Relaxed surfaces of MoPt2Si3 (Pmc21)

Miller indices refer to the conventional cell with roughly a = 3.5 Å, b = 9.2 Å, c = 5.5 Å. A slab's termination, or an adsorbate's site, needn't be the most stable one. Unless it was free, the lattice is the bulk crystal's, which may come from another functional.

A (120) slab (8 Mo, 16 Pt and 24 Si atoms), relaxed in RPBE:
48
Lattice="5.5575 0 0 0 11.6678 0 0 0 25.4994" pbc="T T F"
Si 3.847 7.189 7.556
Mo 2.773 4.992 7.947
Si 4.641 10.948 8.171
Si 3.958 2.889 8.266
Pt 0.047 5.693 8.371
Pt 0.059 8.674 8.479
Si 0.94 3.436 8.62
Pt 2.879 9.279 8.696
Pt 2.744 0.606 8.825
Si 1.874 7.056 9.122
Mo 5.511 1.29 9.414
Si 1.087 10.667 9.677
Si 3.77 5.224 10.148
Mo 2.752 2.905 10.582
Si 4.635 8.869 10.699
Si 3.729 0.619 11.035
Pt 5.536 3.689 11.082
Pt 5.508 6.644 11.238
Pt 2.725 7.15 11.469
Pt 2.751 10.095 11.598
Si 0.954 1.516 11.694
Si 1.855 4.906 11.992
Mo 5.548 10.855 12.125
Si 1.008 8.543 12.602
Si 3.787 3.124 12.897
Mo 2.769 0.812 13.375
Si 4.634 6.762 13.508
Si 3.732 10.151 13.805
Pt 5.53 1.573 13.902
Pt 5.503 4.518 14.031
Pt 2.729 5.024 14.262
Pt 2.757 7.979 14.418
Si 0.951 11.049 14.465
Si 1.856 2.799 14.8
Mo 5.531 8.763 14.917
Si 0.992 6.444 15.351
Si 3.866 1.001 15.822
Mo 2.732 10.378 16.085
Si 4.653 4.612 16.378
Pt 5.523 11.061 16.674
Pt 0.1 2.389 16.803
Si 3.719 8.232 16.879
Pt 2.838 2.994 17.02
Pt 2.825 5.975 17.128
Si 1.179 8.778 17.234
Si 1.862 0.72 17.329
Mo 5.552 6.675 17.552
Si 1.069 4.479 17.944

A (120) slab with CO added as an adsorbate (1 C, 16 Mo, 1 O, 32 Pt and 48 Si atoms), relaxed in RPBE with the first 48 atoms held:
98
Lattice="11.115 0 0 0 11.6678 0 0 0 25.4994" pbc="T T F"
Si 3.847 7.189 6.306
Si 9.405 7.189 6.306
Mo 2.773 4.992 6.697
Mo 8.331 4.992 6.697
Si 4.641 10.948 6.921
Si 10.199 10.948 6.921
Si 3.958 2.889 7.016
Si 9.516 2.889 7.016
Pt 0.047 5.693 7.121
Pt 5.604 5.693 7.121
Pt 0.059 8.674 7.229
Pt 5.617 8.674 7.229
Si 0.94 3.436 7.37
Si 6.497 3.436 7.37
Pt 2.879 9.279 7.446
Pt 8.436 9.279 7.446
Pt 2.744 0.606 7.575
Pt 8.301 0.606 7.575
Si 1.874 7.056 7.872
Si 7.432 7.056 7.872
Mo 5.511 1.29 8.164
Mo 11.069 1.29 8.164
Si 1.087 10.667 8.427
Si 6.644 10.667 8.427
Si 3.77 5.224 8.898
Si 9.328 5.224 8.898
Mo 2.752 2.905 9.332
Mo 8.309 2.905 9.332
Si 4.635 8.869 9.449
Si 10.192 8.869 9.449
Si 3.729 0.619 9.785
Si 9.287 0.619 9.785
Pt 5.536 3.689 9.832
Pt 11.093 3.689 9.832
Pt 5.508 6.644 9.988
Pt 11.065 6.644 9.988
Pt 2.725 7.15 10.219
Pt 8.282 7.15 10.219
Pt 2.751 10.095 10.348
Pt 8.308 10.095 10.348
Si 0.954 1.516 10.444
Si 6.511 1.516 10.444
Si 1.855 4.906 10.742
Si 7.413 4.906 10.742
Mo 5.548 10.855 10.875
Mo 11.105 10.855 10.875
Si 1.008 8.543 11.352
Si 6.566 8.543 11.352
Si 3.787 3.125 11.646
Si 9.346 3.123 11.643
Mo 2.77 0.813 12.125
Mo 8.328 0.811 12.124
Si 4.631 6.763 12.258
Si 10.196 6.765 12.258
Si 3.733 10.148 12.553
Si 9.294 10.154 12.556
Pt 5.53 1.575 12.653
Pt 11.086 1.572 12.651
Pt 5.498 4.52 12.78
Pt 11.063 4.518 12.783
Pt 2.727 5.023 13.011
Pt 8.29 5.021 12.996
Pt 2.756 7.979 13.165
Pt 8.322 7.985 13.17
Si 0.954 11.05 13.22
Si 6.507 11.05 13.216
Si 1.855 2.798 13.549
Si 7.42 2.798 13.55
Mo 5.534 8.759 13.689
Mo 11.098 8.764 13.673
Si 0.99 6.439 14.109
Si 6.57 6.446 14.082
Si 3.866 1.009 14.576
Si 9.42 1.009 14.575
Mo 2.739 10.369 14.83
Mo 8.291 10.393 14.835
Si 10.197 4.614 15.124
Si 4.626 4.657 15.134
Pt 5.524 11.078 15.421
Pt 11.078 11.059 15.424
Pt 5.646 2.428 15.548
Pt 0.091 2.393 15.556
Si 3.721 8.211 15.622
Si 9.289 8.253 15.625
Pt 2.828 2.993 15.77
Pt 8.382 3.008 15.78
Pt 2.775 5.971 15.88
Pt 8.373 5.995 15.856
Si 1.229 8.727 15.983
Si 6.784 8.769 15.984
Si 1.859 0.718 16.067
Si 7.408 0.745 16.076
Mo 11.08 6.673 16.308
Mo 5.538 6.734 16.407
Si 1.045 4.476 16.695
Si 6.608 4.528 16.656
C 4.962 7.338 18.277
O 4.645 7.685 19.341

A (120) slab (16 Mo, 32 Pt and 48 Si atoms), relaxed in RPBE with the first 48 atoms held:
96
Lattice="11.115 0 0 0 11.6678 0 0 0 25.4994" pbc="T T F"
Si 3.847 7.189 6.306
Si 9.405 7.189 6.306
Mo 2.773 4.992 6.697
Mo 8.331 4.992 6.697
Si 4.641 10.948 6.921
Si 10.199 10.948 6.921
Si 3.958 2.889 7.016
Si 9.516 2.889 7.016
Pt 0.047 5.693 7.121
Pt 5.604 5.693 7.121
Pt 0.059 8.674 7.229
Pt 5.617 8.674 7.229
Si 0.94 3.436 7.37
Si 6.497 3.436 7.37
Pt 2.879 9.279 7.446
Pt 8.436 9.279 7.446
Pt 2.744 0.606 7.575
Pt 8.301 0.606 7.575
Si 1.874 7.056 7.872
Si 7.432 7.056 7.872
Mo 5.511 1.29 8.164
Mo 11.069 1.29 8.164
Si 1.087 10.667 8.427
Si 6.644 10.667 8.427
Si 3.77 5.224 8.898
Si 9.328 5.224 8.898
Mo 2.752 2.905 9.332
Mo 8.309 2.905 9.332
Si 4.635 8.869 9.449
Si 10.192 8.869 9.449
Si 3.729 0.619 9.785
Si 9.287 0.619 9.785
Pt 5.536 3.689 9.832
Pt 11.093 3.689 9.832
Pt 5.508 6.644 9.988
Pt 11.065 6.644 9.988
Pt 2.725 7.15 10.219
Pt 8.282 7.15 10.219
Pt 2.751 10.095 10.348
Pt 8.308 10.095 10.348
Si 0.954 1.516 10.444
Si 6.511 1.516 10.444
Si 1.855 4.906 10.742
Si 7.413 4.906 10.742
Mo 5.548 10.855 10.875
Mo 11.105 10.855 10.875
Si 1.008 8.543 11.352
Si 6.566 8.543 11.352
Si 3.788 3.125 11.646
Si 9.345 3.125 11.646
Mo 2.77 0.812 12.125
Mo 8.327 0.812 12.125
Si 4.634 6.762 12.259
Si 10.191 6.762 12.258
Si 3.732 10.151 12.555
Si 9.29 10.152 12.555
Pt 5.53 1.573 12.651
Pt 11.088 1.573 12.652
Pt 5.503 4.518 12.781
Pt 11.06 4.518 12.781
Pt 2.728 5.026 13.011
Pt 8.286 5.025 13.011
Pt 2.757 7.98 13.169
Pt 8.315 7.98 13.168
Si 0.951 11.049 13.215
Si 6.508 11.049 13.215
Si 1.857 2.8 13.55
Si 7.414 2.8 13.55
Mo 5.531 8.764 13.668
Mo 11.089 8.763 13.668
Si 0.99 6.445 14.104
Si 6.548 6.446 14.104
Si 3.868 1.002 14.573
Si 9.425 1.002 14.574
Mo 2.734 10.381 14.834
Mo 8.29 10.381 14.835
Si 4.653 4.615 15.129
Si 10.211 4.615 15.13
Pt 5.524 11.062 15.425
Pt 11.081 11.061 15.425
Pt 0.102 2.391 15.554
Pt 5.66 2.391 15.554
Si 3.72 8.234 15.627
Si 9.278 8.234 15.625
Pt 2.84 2.997 15.769
Pt 8.398 2.996 15.768
Pt 2.826 5.98 15.881
Pt 8.382 5.979 15.878
Si 1.184 8.777 15.982
Si 6.739 8.78 15.984
Si 1.863 0.723 16.076
Si 7.421 0.723 16.079
Mo 5.553 6.677 16.307
Mo 11.11 6.677 16.307
Si 1.071 4.48 16.694
Si 6.627 4.48 16.693
